Relaxed structures: Fm-3m Ag(100) on Cc Ga2Se3(010)

15 cells of Ag(100) on 3 of Ga2Se3(010), with [01-3] along [001]; the film is strained by +3.2% and −2.1% in the plane and −0.5% along its normal. The learned potential PET-MAD placed the film on the substrate, for up to three pairs of terminations. DFT then relaxed up to 6 Å on each side of the interface, with the rest of the substrate held and the rest of the film rigid, and the same atoms of each slab alone.

The interface (Ag90Ga48Se72), relaxed in r2SCAN+rVV10:
210
Lattice="6.6577 0 0 0.2319 18.9813 0 0 0 48" pbc="T T F"
Se 2.2 5.337 7.036
Se 6.716 11.664 7.036
Se 4.574 17.991 7.036
Se 0.116 2.292 7.188
Se 4.632 8.619 7.188
Se 2.49 14.946 7.188
Ga 6.29 0.074 7.643
Ga 4.148 6.401 7.643
Ga 2.007 12.728 7.643
Se 3.291 2.235 9.021
Se 1.149 8.562 9.021
Se 5.665 14.889 9.021
Ga 5.602 2.98 9.124
Ga 1.281 6.078 9.104
Ga 3.46 9.307 9.124
Ga 5.796 12.405 9.104
Ga 1.319 15.634 9.124
Ga 3.654 18.732 9.104
Se 5.573 5.409 9.309
Se 3.431 11.736 9.309
Se 1.289 18.063 9.309
Ga 2.27 3.164 11.047
Ga 0.128 9.491 11.047
Ga 4.644 15.818 11.047
Se 0.042 2.112 11.138
Se 2.345 5.493 11.12
Se 4.558 8.439 11.138
Se 0.203 11.82 11.12
Se 2.416 14.766 11.138
Se 4.719 18.147 11.12
Se 3.365 2.11 12.981
Ga 5.58 3.165 13.045
Se 5.708 5.497 13.001
Se 1.223 8.437 12.981
Ga 3.438 9.492 13.045
Se 3.566 11.824 13.001
Se 5.739 14.764 12.981
Ga 1.296 15.82 13.045
Se 1.424 18.151 13.001
Se 2.21 5.426 14.863
Ga 4.553 6.135 14.938
Se 6.726 11.754 14.863
Ga 2.412 12.462 14.938
Se 4.584 18.081 14.863
Ga 0.27 18.789 14.938
Ga 2.296 2.971 15.01
Ga 0.154 9.298 15.01
Ga 4.669 15.625 15.01
Se 6.61 2.263 15.085
Se 4.468 8.59 15.085
Se 2.326 14.917 15.085
Ga 3.322 0.002 16.903
Se 3.45 2.333 16.947
Ga 1.18 6.329 16.903
Se 1.308 8.66 16.947
Ga 5.696 12.656 16.903
Se 5.824 14.987 16.947
Se 5.623 5.274 16.967
Se 3.481 11.601 16.967
Se 1.339 17.928 16.967
Se 0.121 2.333 18.834
Se 2.294 5.274 18.814
Se 4.637 8.66 18.834
Se 0.152 11.601 18.814
Se 2.495 14.987 18.834
Se 4.668 17.928 18.814
Ga 6.651 0.002 18.878
Ga 4.509 6.329 18.878
Ga 2.367 12.656 18.878
Se 3.281 2.263 20.696
Se 1.139 8.59 20.696
Se 5.655 14.917 20.696
Ga 5.624 2.971 20.771
Ga 1.224 6.135 20.843
Ga 3.482 9.298 20.771
Ga 5.74 12.462 20.843
Ga 1.34 15.625 20.771
Ga 3.598 18.789 20.843
Se 5.539 5.426 20.918
Se 3.397 11.754 20.918
Se 1.255 18.081 20.918
Ga 2.251 3.165 22.736
Ga 6.767 9.492 22.736
Ga 4.625 15.82 22.736
Se 0.036 2.11 22.8
Se 2.379 5.497 22.78
Se 4.552 8.437 22.8
Se 0.237 11.824 22.78
Se 2.41 14.764 22.8
Se 4.753 18.151 22.78
Se 5.661 5.501 24.642
Se 1.202 8.409 24.633
Se 3.605 11.81 24.607
Se 5.775 14.776 24.63
Se 1.435 18.163 24.592
Se 3.336 2.143 24.698
Ga 5.572 3.172 24.727
Ga 3.411 9.497 24.69
Ga 1.334 15.84 24.722
Se 6.772 11.807 26.428
Ga 6.705 9.393 26.534
Se 4.612 18.113 26.53
Se 2.136 5.511 26.579
Ga 4.522 6.132 26.593
Ga 2.491 12.417 26.577
Ga 4.7 15.677 26.624
Ga 0.314 18.77 26.56
Ga 2.229 3.071 26.686
Se 4.401 8.603 26.74
Se 2.4 14.89 26.744
Se 6.583 2.257 26.779
Se 6.018 14.85 28.423
Se 1.378 17.852 28.495
Se 1.044 8.715 28.588
Se 3.563 11.709 28.624
Se 3.327 2.266 28.659
Se 5.482 5.35 28.657
Ga 1.174 6.245 28.738
Ga 5.962 12.394 28.687
Ga 3.65 18.68 28.743
Ag 5.902 9.173 30.724
Ag 1.658 1.646 30.797
Ag 5.718 2.825 30.822
Ag 3.101 4.16 30.75
Ag 4.541 6.648 30.797
Ag 3.171 10.303 30.847
Ag 0.532 11.733 30.83
Ag 1.851 14.288 30.84
Ag 4.449 13.043 30.918
Ag 5.835 15.578 30.902
Ag 3.26 16.797 30.853
Ag 0.552 18.098 30.922
Ag 4.419 0.261 30.998
Ag 0.554 5.279 31.038
Ag 1.94 7.751 30.986
Ag 3.902 8.517 32.84
Ag 5.194 11.039 32.828
Ag 6.386 0.979 32.895
Ag 3.729 2.245 32.864
Ag 1.119 3.408 32.929
Ag 5.129 4.72 32.879
Ag 2.556 5.932 32.929
Ag 6.469 7.294 32.891
Ag 1.189 9.793 32.856
Ag 2.511 12.319 32.857
Ag 6.519 13.614 32.869
Ag 3.845 14.887 32.887
Ag 1.24 16.141 32.865
Ag 2.577 18.699 32.901
Ag 5.265 17.371 32.958
Ag 4.385 0.326 34.9
Ag 1.745 1.567 34.944
Ag 5.752 2.84 34.943
Ag 3.122 4.091 34.936
Ag 0.469 5.369 34.893
Ag 4.486 6.641 34.921
Ag 1.844 7.893 34.886
Ag 5.842 9.181 34.918
Ag 3.189 10.419 34.898
Ag 0.534 11.698 34.886
Ag 4.534 12.948 34.877
Ag 1.883 14.225 34.915
Ag 5.902 15.473 34.924
Ag 3.241 16.765 34.917
Ag 0.603 18.023 34.919
Ag 6.397 0.939 36.93
Ag 3.75 2.204 36.93
Ag 1.102 3.47 36.93
Ag 5.112 4.735 36.93
Ag 2.465 6 36.93
Ag 6.475 7.266 36.93
Ag 3.827 8.531 36.93
Ag 1.179 9.797 36.93
Ag 5.189 11.062 36.93
Ag 2.542 12.327 36.93
Ag 6.552 13.593 36.93
Ag 3.904 14.858 36.93
Ag 1.257 16.124 36.93
Ag 5.267 17.389 36.93
Ag 2.619 18.654 36.93
Ag 4.388 0.304 38.966
Ag 1.74 1.569 38.966
Ag 5.75 2.834 38.966
Ag 3.103 4.1 38.966
Ag 0.455 5.365 38.966
Ag 4.465 6.631 38.966
Ag 1.817 7.896 38.966
Ag 5.827 9.162 38.966
Ag 3.18 10.427 38.966
Ag 0.532 11.692 38.966
Ag 4.542 12.958 38.966
Ag 1.895 14.223 38.966
Ag 5.905 15.489 38.966
Ag 3.257 16.754 38.966
Ag 0.609 18.019 38.966
Ag 6.393 0.938 40.961
Ag 3.745 2.203 40.961
Ag 1.097 3.469 40.961
Ag 5.107 4.734 40.961
Ag 2.46 6 40.961
Ag 6.47 7.265 40.961
Ag 3.822 8.53 40.961
Ag 1.175 9.796 40.961
Ag 5.185 11.061 40.961
Ag 2.537 12.327 40.961
Ag 6.547 13.592 40.961
Ag 3.9 14.858 40.961
Ag 1.252 16.123 40.961
Ag 5.262 17.388 40.961
Ag 2.614 18.654 40.961

The strained slab of Fm-3m Ag(100) alone (Ag90), relaxed in r2SCAN+rVV10:
90
Lattice="6.6577 0 0 0.2319 18.9813 0 0 0 24" pbc="T T F"
Ag 4.391 0.308 6.956
Ag 1.743 1.573 6.956
Ag 5.753 2.839 6.956
Ag 3.105 4.104 6.956
Ag 0.458 5.37 6.956
Ag 4.468 6.635 6.956
Ag 1.82 7.901 6.956
Ag 5.83 9.166 6.956
Ag 3.183 10.431 6.956
Ag 0.535 11.697 6.956
Ag 4.545 12.962 6.956
Ag 1.898 14.228 6.956
Ag 5.908 15.493 6.956
Ag 3.26 16.758 6.956
Ag 0.613 18.024 6.956
Ag 6.396 0.939 8.951
Ag 3.748 2.205 8.951
Ag 1.101 3.47 8.951
Ag 5.111 4.736 8.951
Ag 2.463 6.001 8.951
Ag 6.473 7.266 8.951
Ag 3.826 8.532 8.951
Ag 1.178 9.797 8.951
Ag 5.188 11.063 8.951
Ag 2.54 12.328 8.951
Ag 6.551 13.593 8.951
Ag 3.903 14.859 8.951
Ag 1.255 16.124 8.951
Ag 5.265 17.39 8.951
Ag 2.618 18.655 8.951
Ag 4.392 0.306 10.986
Ag 1.744 1.571 10.986
Ag 5.755 2.837 10.986
Ag 3.107 4.102 10.986
Ag 0.459 5.367 10.986
Ag 4.469 6.633 10.986
Ag 1.822 7.898 10.986
Ag 5.832 9.164 10.986
Ag 3.184 10.429 10.986
Ag 0.536 11.695 10.986
Ag 4.547 12.96 10.986
Ag 1.899 14.225 10.986
Ag 5.909 15.491 10.986
Ag 3.261 16.756 10.986
Ag 0.614 18.022 10.986
Ag 6.399 0.938 13.014
Ag 3.751 2.204 13.014
Ag 1.103 3.469 13.014
Ag 5.113 4.735 13.014
Ag 2.466 6 13.014
Ag 6.476 7.266 13.014
Ag 3.828 8.531 13.014
Ag 1.181 9.796 13.014
Ag 5.191 11.062 13.014
Ag 2.543 12.327 13.014
Ag 6.553 13.593 13.014
Ag 3.906 14.858 13.014
Ag 1.258 16.123 13.014
Ag 5.268 17.389 13.014
Ag 2.62 18.654 13.014
Ag 4.389 0.303 15.05
Ag 1.741 1.569 15.05
Ag 5.751 2.834 15.05
Ag 3.104 4.099 15.05
Ag 0.456 5.365 15.05
Ag 4.466 6.63 15.05
Ag 1.819 7.896 15.05
Ag 5.829 9.161 15.05
Ag 3.181 10.427 15.05
Ag 0.533 11.692 15.05
Ag 4.543 12.957 15.05
Ag 1.896 14.223 15.05
Ag 5.906 15.488 15.05
Ag 3.258 16.754 15.05
Ag 0.611 18.019 15.05
Ag 6.394 0.938 17.044
Ag 3.746 2.203 17.044
Ag 1.099 3.469 17.044
Ag 5.109 4.734 17.044
Ag 2.461 5.999 17.044
Ag 6.471 7.265 17.044
Ag 3.824 8.53 17.044
Ag 1.176 9.796 17.044
Ag 5.186 11.061 17.044
Ag 2.538 12.326 17.044
Ag 6.548 13.592 17.044
Ag 3.901 14.857 17.044
Ag 1.253 16.123 17.044
Ag 5.263 17.388 17.044
Ag 2.616 18.654 17.044
